Relaxed structures: Fm-3m PtSn2(110) on I4/m Ti5Te4(100)

4 cells of PtSn2(110) on 3 of Ti5Te4(100), with [1-11] along [01-1]; the film is strained by +0.3% and −3.7% in the plane and +2.1% along its normal. The learned potential PET-MAD placed the film on the substrate, for up to three pairs of terminations. DFT then relaxed up to 6 Å on each side of the interface, with the rest of the substrate held and the rest of the film rigid, and the same atoms of each slab alone.

The strained slab of Fm-3m PtSn2(110) alone (24 Pt and 48 Sn atoms), relaxed in r2SCAN+rVV10:
72
Lattice="3.7376 10.152 0 -11.213 0 0 0 0 25.6" pbc="T T F"
Sn -9.06 0.092 6.868
Sn 0.261 2.494 6.867
Sn -5.322 2.63 6.868
Sn -7.214 5.032 6.867
Sn -1.584 5.168 6.868
Sn -3.476 7.57 6.867
Sn 2.153 7.706 6.868
Sn 0.262 10.108 6.867
Pt -6.267 0.024 7.183
Pt -2.53 2.562 7.182
Pt 1.208 5.1 7.182
Pt -6.268 7.638 7.182
Sn -7.236 1.267 9.296
Sn -1.561 1.319 9.296
Sn -3.498 3.805 9.296
Sn -9.037 3.857 9.296
Sn 0.239 6.343 9.296
Sn -5.299 6.395 9.295
Sn -7.236 8.881 9.296
Sn -1.561 8.933 9.296
Pt -10.005 1.293 9.383
Pt -6.267 3.831 9.383
Pt -2.53 6.369 9.383
Pt 1.208 8.907 9.383
Pt -6.268 0.024 11.635
Sn -9.059 0.056 11.636
Sn 0.262 2.531 11.634
Sn -5.321 2.594 11.636
Pt -2.53 2.562 11.635
Sn -7.213 5.069 11.634
Sn -1.583 5.132 11.636
Pt 1.208 5.1 11.635
Pt -6.267 7.638 11.635
Sn -3.476 7.607 11.634
Sn 2.154 7.67 11.636
Sn 0.262 10.145 11.634
Pt -10.005 1.293 13.966
Sn -7.213 1.262 13.965
Sn -1.583 1.325 13.966
Pt -6.268 3.831 13.966
Sn -3.476 3.8 13.965
Sn -9.059 3.863 13.966
Sn 0.262 6.338 13.965
Sn -5.321 6.401 13.966
Pt -2.53 6.369 13.966
Sn -7.213 8.876 13.965
Sn -1.583 8.939 13.966
Pt 1.208 8.907 13.966
Pt -6.267 0.025 16.218
Pt -2.529 2.563 16.218
Pt 1.208 5.101 16.218
Pt -6.267 7.639 16.218
Sn -9.041 0.043 16.303
Sn -3.494 0.009 16.304
Sn 0.244 2.546 16.304
Sn -5.303 2.581 16.303
Sn -7.232 5.085 16.304
Sn -1.565 5.119 16.303
Sn -3.494 7.623 16.304
Sn 2.172 7.657 16.303
Pt -10.007 1.293 18.445
Pt -6.269 3.831 18.445
Pt -2.532 6.369 18.445
Pt 1.206 8.907 18.445
Sn -7.203 1.236 18.704
Sn -1.598 1.352 18.698
Sn -3.466 3.773 18.704
Sn -9.074 3.89 18.698
Sn 0.272 6.312 18.704
Sn -5.336 6.428 18.698
Sn -7.203 8.85 18.704
Sn -1.598 8.966 18.698
